Relaxed structures from a DFT study of Zn on Cu's site at the top of the slip by 1/2[1-10] on (110) in Cu (Fm-3m)

They can include metastable forms and reference structures, such as a clean host or a free molecule. Learned potentials proposed many of the starting structures, and made any amorphous part.

A guest at one site (Cu135Zn), relaxed in r2SCAN with the slip held:
136
Lattice="5.0568 -7.1514 0 5.0568 7.1514 0 0 -1.7878 21.5596" pbc="T T T"
Cu 3.793 -5.363 0.712
Cu 6.321 -5.363 0.712
Cu 1.264 -1.788 0.713
Cu 3.792 -1.787 0.713
Cu 6.321 -1.787 0.713
Cu 8.85 -1.788 0.713
Cu 3.792 1.787 0.714
Cu 6.321 1.787 0.714
Cu 5.057 -7.151 1.975
Cu 2.529 -3.576 1.975
Cu 5.057 -3.575 1.975
Cu 7.585 -3.576 1.975
Cu 2.528 0 1.976
Cu 5.057 0 1.977
Cu 7.586 0 1.976
Cu 5.057 3.575 1.976
Cu 3.792 -5.363 3.24
Cu 6.321 -5.363 3.24
Cu 1.264 -1.789 3.241
Cu 3.792 -1.787 3.241
Cu 6.321 -1.787 3.241
Cu 8.849 -1.789 3.241
Cu 3.792 1.787 3.242
Cu 6.321 1.787 3.242
Cu 5.057 -7.152 4.495
Cu 2.529 -3.576 4.499
Cu 5.057 -3.574 4.498
Cu 7.585 -3.576 4.499
Cu 2.528 0 4.501
Cu 5.057 0 4.502
Cu 7.585 0 4.501
Cu 5.057 3.574 4.5
Cu 3.792 -5.363 5.767
Cu 6.321 -5.363 5.767
Cu 1.265 -1.789 5.767
Cu 3.793 -1.788 5.77
Cu 6.321 -1.788 5.77
Cu 8.849 -1.789 5.767
Cu 3.793 1.789 5.77
Cu 6.321 1.789 5.77
Cu 5.057 -7.152 7.002
Cu 2.529 -3.576 7.013
Cu 5.057 -3.579 7.012
Cu 7.585 -3.576 7.013
Cu 2.531 0 7.015
Cu 5.057 0 7.016
Cu 7.583 0 7.015
Cu 5.057 3.579 7.014
Cu 3.784 -5.359 8.32
Cu 6.329 -5.359 8.32
Cu 1.272 -1.792 8.32
Cu 3.797 -1.794 8.321
Cu 6.317 -1.794 8.321
Cu 8.841 -1.792 8.32
Cu 3.797 1.794 8.322
Cu 6.317 1.794 8.322
Zn 5.057 -7.151 9.494
Cu 2.528 -3.576 9.484
Cu 5.057 -3.58 9.482
Cu 7.585 -3.576 9.484
Cu 2.559 0 9.482
Cu 5.057 0 9.482
Cu 7.554 0 9.482
Cu 5.057 3.579 9.484
Cu 5.057 -5.351 10.997
Cu 2.527 -1.789 10.978
Cu 5.057 -1.789 10.974
Cu 7.587 -1.789 10.978
Cu 2.527 1.789 10.978
Cu 5.057 1.789 10.975
Cu 7.587 1.789 10.978
Cu 5.057 5.352 10.997
Cu 3.791 -3.572 12.14
Cu 6.323 -3.572 12.14
Cu 1.265 0 12.144
Cu 3.793 0 12.133
Cu 6.321 0 12.133
Cu 8.848 0 12.144
Cu 3.791 3.572 12.141
Cu 6.322 3.572 12.141
Cu 2.527 -1.787 13.445
Cu 5.057 -1.787 13.443
Cu 7.587 -1.787 13.445
Cu 2.527 1.787 13.444
Cu 5.057 1.786 13.444
Cu 7.586 1.787 13.444
Cu 5.057 -5.361 13.454
Cu 5.057 5.361 13.454
Cu 3.792 -3.573 14.691
Cu 6.322 -3.573 14.691
Cu 1.264 0 14.694
Cu 3.792 0 14.689
Cu 6.322 0 14.689
Cu 8.849 0 14.694
Cu 3.792 3.573 14.692
Cu 6.321 3.573 14.692
Cu 5.057 -5.362 15.961
Cu 2.528 -1.788 15.959
Cu 5.057 -1.786 15.958
Cu 7.586 -1.788 15.959
Cu 2.528 1.788 15.959
Cu 5.057 1.786 15.959
Cu 7.586 1.788 15.959
Cu 5.057 5.362 15.962
Cu 3.792 -3.575 17.218
Cu 6.321 -3.575 17.218
Cu 1.264 0 17.219
Cu 3.792 0 17.218
Cu 6.322 0 17.218
Cu 8.85 0 17.219
Cu 3.793 3.575 17.219
Cu 6.321 3.575 17.219
Cu 5.057 -5.363 18.483
Cu 2.528 -1.788 18.483
Cu 5.057 -1.787 18.483
Cu 7.586 -1.788 18.483
Cu 2.528 1.788 18.483
Cu 5.057 1.787 18.483
Cu 7.586 1.788 18.483
Cu 5.057 5.363 18.484
Cu 3.792 -3.575 19.746
Cu 6.321 -3.575 19.746
Cu 1.264 0 19.747
Cu 3.792 0 19.746
Cu 6.321 0 19.746
Cu 8.849 0 19.747
Cu 3.793 3.575 19.747
Cu 6.321 3.575 19.747
Cu 5.057 -5.363 21.009
Cu 2.528 -1.788 21.009
Cu 5.057 -1.788 21.01
Cu 7.585 -1.788 21.009
Cu 2.528 1.788 21.009
Cu 5.057 1.787 21.01
Cu 7.585 1.788 21.009
Cu 5.057 5.363 21.009

A guest at one site (Cu135Zn), relaxed in r2SCAN with the slip held:
136
Lattice="5.0568 -7.1514 0 5.0568 7.1514 0 0 -1.7878 21.5596" pbc="T T T"
Cu 3.793 -5.363 0.711
Cu 6.321 -5.364 0.71
Cu 1.264 -1.789 0.713
Cu 3.793 -1.788 0.712
Cu 6.321 -1.787 0.711
Cu 8.849 -1.788 0.712
Cu 3.792 1.788 0.711
Cu 6.321 1.788 0.713
Cu 5.057 -7.152 1.975
Cu 2.529 -3.576 1.976
Cu 5.057 -3.575 1.975
Cu 7.585 -3.575 1.975
Cu 2.528 -0.001 1.975
Cu 5.056 0.001 1.976
Cu 7.586 0.001 1.976
Cu 5.056 3.575 1.976
Cu 3.793 -5.363 3.241
Cu 6.321 -5.364 3.234
Cu 1.264 -1.789 3.24
Cu 3.793 -1.788 3.24
Cu 6.321 -1.786 3.239
Cu 8.849 -1.788 3.24
Cu 3.792 1.788 3.241
Cu 6.321 1.788 3.242
Cu 5.057 -7.152 4.498
Cu 2.528 -3.576 4.502
Cu 5.057 -3.575 4.498
Cu 7.585 -3.575 4.498
Cu 2.528 -0.001 4.498
Cu 5.057 0.001 4.502
Cu 7.585 0.001 4.502
Cu 5.057 3.575 4.502
Cu 3.791 -5.363 5.771
Cu 6.321 -5.364 5.756
Cu 1.264 -1.788 5.769
Cu 3.793 -1.788 5.765
Cu 6.321 -1.788 5.767
Cu 8.849 -1.788 5.765
Cu 3.794 1.788 5.771
Cu 6.321 1.788 5.773
Cu 5.051 -7.159 7.012
Cu 2.526 -3.572 7.017
Cu 5.051 -3.568 7.013
Cu 7.591 -3.568 7.013
Cu 2.534 -0.008 7.012
Cu 5.059 -0.003 7.017
Cu 7.583 -0.003 7.017
Cu 5.059 3.579 7.017
Cu 3.779 -5.363 8.329
Zn 6.321 -5.363 8.344
Cu 1.264 -1.783 8.33
Cu 3.793 -1.788 8.323
Cu 6.321 -1.793 8.328
Cu 8.849 -1.788 8.323
Cu 3.806 1.788 8.329
Cu 6.321 1.788 8.325
Cu 5.04 -7.162 9.495
Cu 2.523 -3.573 9.484
Cu 5.04 -3.565 9.496
Cu 7.602 -3.565 9.496
Cu 2.545 -0.01 9.495
Cu 5.062 -0.003 9.483
Cu 7.579 -0.003 9.483
Cu 5.063 3.579 9.484
Cu 5.053 -5.364 10.983
Cu 2.526 -1.794 10.986
Cu 5.059 -1.782 10.985
Cu 7.583 -1.782 10.985
Cu 2.532 1.788 10.983
Cu 5.057 1.787 10.974
Cu 7.585 1.787 10.974
Cu 5.059 5.358 10.986
Cu 3.793 -3.576 12.135
Cu 6.321 -3.575 12.134
Cu 1.264 -0.001 12.134
Cu 3.791 0 12.135
Cu 6.321 0.005 12.138
Cu 8.851 0 12.135
Cu 3.792 3.576 12.135
Cu 6.321 3.571 12.138
Cu 5.057 -5.363 13.446
Cu 2.528 -1.789 13.447
Cu 5.057 -1.786 13.446
Cu 7.585 -1.786 13.446
Cu 2.528 1.788 13.446
Cu 5.055 1.788 13.444
Cu 7.587 1.788 13.444
Cu 5.057 5.362 13.447
Cu 3.793 -3.576 14.689
Cu 6.321 -3.575 14.689
Cu 1.264 -0.001 14.689
Cu 3.792 0 14.689
Cu 6.321 0.001 14.69
Cu 8.85 0 14.689
Cu 3.792 3.575 14.689
Cu 6.321 3.574 14.691
Cu 5.057 -5.363 15.958
Cu 2.528 -1.788 15.959
Cu 5.056 -1.787 15.958
Cu 7.585 -1.787 15.958
Cu 2.528 1.788 15.958
Cu 5.056 1.788 15.958
Cu 7.586 1.788 15.958
Cu 5.057 5.363 15.959
Cu 3.793 -3.576 17.217
Cu 6.321 -3.575 17.216
Cu 1.264 0 17.217
Cu 3.792 0 17.217
Cu 6.321 0 17.217
Cu 8.85 0 17.217
Cu 3.792 3.575 17.217
Cu 6.321 3.575 17.218
Cu 5.057 -5.363 18.482
Cu 2.528 -1.788 18.482
Cu 5.057 -1.787 18.482
Cu 7.585 -1.787 18.482
Cu 2.528 1.788 18.482
Cu 5.056 1.788 18.482
Cu 7.585 1.788 18.482
Cu 5.057 5.363 18.482
Cu 3.793 -3.576 19.745
Cu 6.321 -3.575 19.744
Cu 1.264 0 19.744
Cu 3.792 0 19.745
Cu 6.321 0 19.745
Cu 8.85 0 19.745
Cu 3.792 3.576 19.745
Cu 6.321 3.575 19.746
Cu 5.057 -5.363 21.008
Cu 2.528 -1.788 21.009
Cu 5.057 -1.787 21.009
Cu 7.585 -1.787 21.009
Cu 2.528 1.788 21.008
Cu 5.056 1.788 21.009
Cu 7.585 1.788 21.009
Cu 5.057 5.363 21.009

A guest at one site (Cu135Zn), relaxed in r2SCAN with the slip held:
136
Lattice="5.0568 -7.1514 0 5.0568 7.1514 0 0 -1.7878 21.5596" pbc="T T T"
Cu 3.792 -5.363 0.71
Cu 6.321 -5.363 0.71
Cu 1.264 -1.789 0.71
Cu 3.792 -1.787 0.712
Cu 6.321 -1.787 0.712
Cu 8.849 -1.789 0.71
Cu 3.792 1.787 0.712
Cu 6.322 1.787 0.712
Cu 5.057 -7.151 1.971
Cu 2.529 -3.576 1.975
Cu 5.057 -3.574 1.973
Cu 7.585 -3.576 1.975
Cu 2.528 0 1.976
Cu 5.057 0 1.977
Cu 7.586 0 1.976
Cu 5.057 3.574 1.974
Cu 3.793 -5.363 3.238
Cu 6.321 -5.363 3.238
Cu 1.264 -1.789 3.238
Cu 3.793 -1.787 3.242
Cu 6.321 -1.787 3.242
Cu 8.85 -1.789 3.238
Cu 3.793 1.788 3.242
Cu 6.321 1.788 3.242
Cu 5.057 -7.152 4.491
Cu 2.529 -3.576 4.498
Cu 5.057 -3.576 4.499
Cu 7.585 -3.576 4.498
Cu 2.53 0 4.502
Cu 5.057 0 4.505
Cu 7.583 0 4.502
Cu 5.057 3.575 4.5
Cu 3.785 -5.354 5.767
Cu 6.329 -5.354 5.767
Cu 1.272 -1.798 5.766
Cu 3.795 -1.792 5.772
Cu 6.319 -1.792 5.772
Cu 8.842 -1.798 5.766
Cu 3.795 1.792 5.773
Cu 6.319 1.792 5.773
Zn 5.057 -7.151 7.023
Cu 2.528 -3.576 7.022
Cu 5.057 -3.578 7.02
Cu 7.585 -3.576 7.022
Cu 2.543 0 7.019
Cu 5.057 0 7.018
Cu 7.57 0 7.019
Cu 5.057 3.578 7.021
Cu 3.787 -5.355 8.343
Cu 6.327 -5.355 8.343
Cu 1.27 -1.796 8.342
Cu 3.794 -1.79 8.329
Cu 6.32 -1.79 8.329
Cu 8.844 -1.796 8.342
Cu 3.794 1.79 8.329
Cu 6.32 1.79 8.329
Cu 5.057 -7.151 9.507
Cu 2.528 -3.575 9.493
Cu 5.057 -3.571 9.489
Cu 7.585 -3.575 9.493
Cu 2.532 0 9.487
Cu 5.057 0 9.483
Cu 7.582 0 9.487
Cu 5.057 3.572 9.49
Cu 5.057 -5.356 10.982
Cu 2.528 -1.786 10.979
Cu 5.057 -1.784 10.978
Cu 7.586 -1.786 10.979
Cu 2.528 1.786 10.979
Cu 5.057 1.784 10.979
Cu 7.586 1.786 10.979
Cu 5.057 5.357 10.982
Cu 3.792 -3.573 12.135
Cu 6.322 -3.573 12.135
Cu 1.263 0 12.132
Cu 3.792 0 12.136
Cu 6.321 0 12.136
Cu 8.85 0 12.132
Cu 3.792 3.573 12.135
Cu 6.322 3.573 12.135
Cu 5.057 -5.363 13.443
Cu 2.527 -1.787 13.443
Cu 5.057 -1.787 13.443
Cu 7.586 -1.787 13.443
Cu 2.527 1.787 13.443
Cu 5.057 1.787 13.444
Cu 7.586 1.787 13.443
Cu 5.057 5.363 13.443
Cu 3.792 -3.575 14.688
Cu 6.321 -3.575 14.688
Cu 1.264 0 14.687
Cu 3.792 0 14.689
Cu 6.322 0 14.689
Cu 8.85 0 14.687
Cu 3.793 3.575 14.688
Cu 6.321 3.575 14.688
Cu 5.057 -5.363 15.956
Cu 2.528 -1.788 15.956
Cu 5.057 -1.787 15.956
Cu 7.585 -1.788 15.956
Cu 2.528 1.788 15.956
Cu 5.057 1.787 15.957
Cu 7.585 1.788 15.956
Cu 5.057 5.363 15.957
Cu 3.792 -3.575 17.215
Cu 6.321 -3.575 17.215
Cu 1.264 0 17.215
Cu 3.792 0 17.216
Cu 6.321 0 17.216
Cu 8.849 0 17.215
Cu 3.793 3.575 17.216
Cu 6.321 3.575 17.216
Cu 5.057 -5.363 18.48
Cu 2.528 -1.788 18.48
Cu 5.057 -1.788 18.481
Cu 7.586 -1.788 18.48
Cu 2.528 1.788 18.48
Cu 5.057 1.787 18.481
Cu 7.585 1.788 18.48
Cu 5.057 5.363 18.48
Cu 3.792 -3.575 19.744
Cu 6.321 -3.575 19.744
Cu 1.264 0 19.744
Cu 3.792 0 19.744
Cu 6.321 0 19.744
Cu 8.85 0 19.744
Cu 3.793 3.576 19.744
Cu 6.321 3.576 19.744
Cu 5.057 -5.363 21.007
Cu 2.528 -1.788 21.007
Cu 5.057 -1.788 21.008
Cu 7.585 -1.788 21.007
Cu 2.528 1.788 21.007
Cu 5.057 1.787 21.008
Cu 7.585 1.788 21.007
Cu 5.057 5.363 21.007

A guest at one site (Cu135Zn), relaxed in r2SCAN with the slip held:
136
Lattice="5.0568 -7.1514 0 5.0568 7.1514 0 0 -1.7878 21.5596" pbc="T T T"
Cu 3.779 -5.364 0.715
Zn 6.321 -5.363 0.714
Cu 1.264 -1.788 0.715
Cu 3.793 -1.788 0.715
Cu 6.321 -1.788 0.714
Cu 8.849 -1.788 0.715
Cu 3.806 1.788 0.715
Cu 6.321 1.788 0.715
Cu 5.05 -7.161 1.987
Cu 2.527 -3.573 1.981
Cu 5.05 -3.566 1.988
Cu 7.592 -3.566 1.988
Cu 2.535 -0.009 1.987
Cu 5.059 -0.002 1.98
Cu 7.583 -0.002 1.98
Cu 5.059 3.578 1.981
Cu 3.791 -5.364 3.249
Cu 6.321 -1.787 3.249
Cu 3.794 1.788 3.249
Cu 6.321 1.788 3.245
Cu 6.321 -5.363 3.262
Cu 1.264 -1.789 3.251
Cu 3.792 -1.788 3.252
Cu 8.85 -1.788 3.252
Cu 5.057 -7.152 4.511
Cu 2.528 -3.576 4.508
Cu 5.057 -3.575 4.511
Cu 7.585 -3.575 4.511
Cu 2.528 -0.001 4.511
Cu 5.057 0 4.508
Cu 7.585 0 4.508
Cu 5.057 3.575 4.508
Cu 3.793 -5.364 5.778
Cu 6.321 -5.363 5.783
Cu 1.264 -1.789 5.78
Cu 3.792 -1.788 5.779
Cu 6.321 -1.786 5.779
Cu 8.85 -1.788 5.779
Cu 3.792 1.788 5.778
Cu 6.321 1.788 5.776
Cu 5.057 -7.152 7.024
Cu 2.529 -3.577 7.023
Cu 5.057 -3.575 7.024
Cu 7.585 -3.575 7.024
Cu 2.528 -0.001 7.024
Cu 5.056 0.001 7.022
Cu 7.586 0.001 7.022
Cu 5.056 3.575 7.023
Cu 3.793 -5.364 8.333
Cu 6.321 -5.363 8.334
Cu 1.264 -1.788 8.333
Cu 3.792 -1.788 8.333
Cu 6.321 -1.787 8.332
Cu 8.85 -1.788 8.333
Cu 3.792 1.788 8.333
Cu 6.321 1.788 8.331
Cu 5.057 -7.152 9.487
Cu 2.528 -3.576 9.486
Cu 5.057 -3.575 9.487
Cu 7.585 -3.575 9.487
Cu 2.528 0 9.487
Cu 5.056 0 9.486
Cu 7.585 0 9.486
Cu 5.057 3.575 9.486
Cu 5.057 -5.363 10.976
Cu 2.529 -1.788 10.976
Cu 5.057 -1.787 10.976
Cu 7.585 -1.787 10.976
Cu 2.529 1.788 10.976
Cu 5.057 1.788 10.976
Cu 7.585 1.788 10.976
Cu 5.057 5.363 10.976
Cu 3.793 -3.576 12.13
Cu 6.321 -3.575 12.129
Cu 1.264 0 12.129
Cu 3.792 0 12.13
Cu 6.321 0 12.13
Cu 8.85 0 12.13
Cu 3.792 3.576 12.13
Cu 6.321 3.575 12.13
Cu 5.057 -5.364 13.439
Cu 2.528 -1.788 13.439
Cu 5.057 -1.788 13.439
Cu 7.585 -1.788 13.439
Cu 2.528 1.788 13.439
Cu 5.056 1.788 13.439
Cu 7.586 1.788 13.439
Cu 5.057 5.363 13.439
Cu 3.793 -3.576 14.683
Cu 6.321 -3.575 14.683
Cu 1.264 0 14.682
Cu 3.792 0 14.683
Cu 6.321 0 14.684
Cu 8.85 0 14.683
Cu 3.792 3.576 14.683
Cu 6.321 3.575 14.684
Cu 5.057 -5.363 15.952
Cu 2.528 -1.788 15.952
Cu 5.056 -1.787 15.953
Cu 7.586 -1.787 15.953
Cu 2.528 1.788 15.952
Cu 5.056 1.787 15.953
Cu 7.586 1.787 15.953
Cu 5.057 5.363 15.952
Cu 3.793 -3.576 17.211
Cu 6.321 -3.574 17.21
Cu 1.264 0 17.206
Cu 3.792 0 17.212
Cu 6.321 0 17.214
Cu 8.85 0 17.212
Cu 3.792 3.576 17.211
Cu 6.321 3.574 17.211
Cu 5.057 -5.363 18.475
Cu 2.528 -1.789 18.475
Cu 5.057 -1.787 18.478
Cu 7.585 -1.787 18.478
Cu 2.528 1.789 18.475
Cu 5.057 1.788 18.478
Cu 7.585 1.788 18.478
Cu 5.057 5.362 18.475
Cu 3.793 -3.576 19.738
Cu 6.321 -3.575 19.74
Cu 1.264 0 19.728
Cu 3.794 0 19.741
Cu 6.321 0 19.744
Cu 8.848 0 19.741
Cu 3.792 3.576 19.738
Cu 6.321 3.574 19.741
Cu 5.05 -5.354 21.002
Cu 2.535 -1.797 21.001
Cu 5.059 -1.79 21.008
Cu 7.583 -1.79 21.008
Cu 2.535 1.797 21.002
Cu 5.059 1.79 21.008
Cu 7.583 1.79 21.008
Cu 5.05 5.354 21.001

A guest at one site (Cu135Zn), relaxed in r2SCAN with the slip held:
136
Lattice="5.0568 -7.1514 0 5.0568 7.1514 0 0 -1.7878 21.5596" pbc="T T T"
Cu 3.786 -5.373 0.723
Cu 6.328 -5.373 0.723
Cu 1.262 -1.786 0.717
Cu 3.786 -1.778 0.724
Cu 6.328 -1.778 0.724
Cu 8.851 -1.786 0.717
Cu 3.794 1.785 0.716
Cu 6.319 1.785 0.716
Cu 5.057 -7.152 1.985
Cu 2.527 -3.576 1.983
Cu 5.057 -3.576 1.996
Cu 7.587 -3.576 1.983
Cu 2.528 0 1.986
Cu 5.057 0.001 1.984
Cu 7.585 0 1.986
Cu 5.057 3.575 1.98
Cu 1.264 -1.788 3.248
Cu 8.849 -1.788 3.248
Cu 3.793 1.788 3.248
Cu 6.321 1.788 3.248
Cu 3.793 -5.364 3.251
Cu 6.321 -5.364 3.251
Cu 3.793 -1.787 3.251
Cu 6.321 -1.787 3.251
Cu 5.057 -7.153 4.51
Cu 2.529 -3.576 4.508
Cu 5.057 -3.576 4.513
Cu 7.585 -3.576 4.508
Cu 2.528 0 4.509
Cu 5.057 0.001 4.509
Cu 7.585 0 4.509
Cu 5.057 3.576 4.507
Cu 3.792 -5.364 5.778
Cu 6.321 -5.364 5.778
Cu 1.265 -1.789 5.777
Cu 3.792 -1.787 5.778
Cu 6.321 -1.787 5.778
Cu 8.849 -1.789 5.777
Cu 3.792 1.789 5.776
Cu 6.321 1.789 5.776
Cu 5.057 -7.152 7.023
Cu 2.529 -3.576 7.022
Cu 5.057 -3.576 7.023
Cu 7.585 -3.576 7.022
Cu 2.528 0 7.022
Cu 5.057 0.001 7.022
Cu 7.585 0 7.022
Cu 5.057 3.575 7.022
Cu 3.793 -5.363 8.332
Cu 6.321 -5.363 8.332
Cu 1.264 -1.788 8.331
Cu 3.793 -1.788 8.331
Cu 6.321 -1.788 8.331
Cu 8.849 -1.788 8.331
Cu 3.792 1.788 8.331
Cu 6.321 1.788 8.331
Cu 5.057 -7.152 9.486
Cu 2.529 -3.576 9.486
Cu 5.057 -3.575 9.486
Cu 7.585 -3.576 9.486
Cu 2.528 0 9.486
Cu 5.057 0.001 9.485
Cu 7.585 0 9.486
Cu 5.057 3.576 9.486
Cu 5.057 -5.364 10.974
Cu 2.529 -1.788 10.974
Cu 5.057 -1.787 10.974
Cu 7.585 -1.788 10.974
Cu 2.528 1.788 10.974
Cu 5.057 1.788 10.974
Cu 7.585 1.788 10.974
Cu 5.057 5.363 10.975
Cu 3.793 -3.576 12.129
Cu 6.321 -3.576 12.129
Cu 1.264 0 12.129
Cu 3.792 0 12.129
Cu 6.321 0 12.129
Cu 8.85 0 12.129
Cu 3.792 3.575 12.129
Cu 6.321 3.575 12.129
Cu 5.057 -5.364 13.437
Cu 2.529 -1.788 13.438
Cu 5.057 -1.787 13.438
Cu 7.585 -1.788 13.438
Cu 2.528 1.788 13.438
Cu 5.057 1.788 13.438
Cu 7.585 1.788 13.438
Cu 5.057 5.363 13.438
Cu 3.792 -3.575 14.682
Cu 6.321 -3.575 14.682
Cu 1.264 -0.001 14.682
Cu 3.792 0.001 14.683
Cu 6.321 0.001 14.683
Cu 8.849 -0.001 14.682
Cu 3.792 3.575 14.684
Cu 6.321 3.575 14.684
Cu 5.057 -5.364 15.947
Cu 5.057 -1.786 15.95
Cu 2.529 -1.788 15.951
Cu 7.585 -1.788 15.951
Cu 2.528 1.788 15.952
Cu 5.057 1.788 15.953
Cu 7.586 1.788 15.952
Cu 5.057 5.362 15.951
Cu 3.793 -3.575 17.209
Cu 6.321 -3.575 17.209
Cu 1.264 -0.001 17.209
Cu 3.793 0 17.212
Cu 6.321 0 17.212
Cu 8.85 -0.001 17.209
Cu 3.793 3.575 17.213
Cu 6.321 3.575 17.213
Cu 5.057 -5.364 18.464
Cu 2.529 -1.788 18.474
Cu 5.057 -1.787 18.476
Cu 7.585 -1.788 18.474
Cu 2.53 1.788 18.477
Cu 5.057 1.788 18.48
Cu 7.584 1.788 18.477
Cu 5.057 5.362 18.476
Cu 3.786 -3.566 19.737
Cu 6.328 -3.566 19.737
Cu 1.271 -0.01 19.736
Cu 3.794 -0.002 19.744
Cu 6.319 -0.002 19.744
Cu 8.842 -0.01 19.736
Cu 3.794 3.578 19.744
Cu 6.319 3.578 19.744
Zn 5.057 -5.364 21.01
Cu 2.528 -1.788 21.01
Cu 5.057 -1.788 21.009
Cu 7.585 -1.788 21.01
Cu 2.542 1.788 21.01
Cu 5.057 1.788 21.01
Cu 7.572 1.788 21.01
Cu 5.057 5.364 21.01
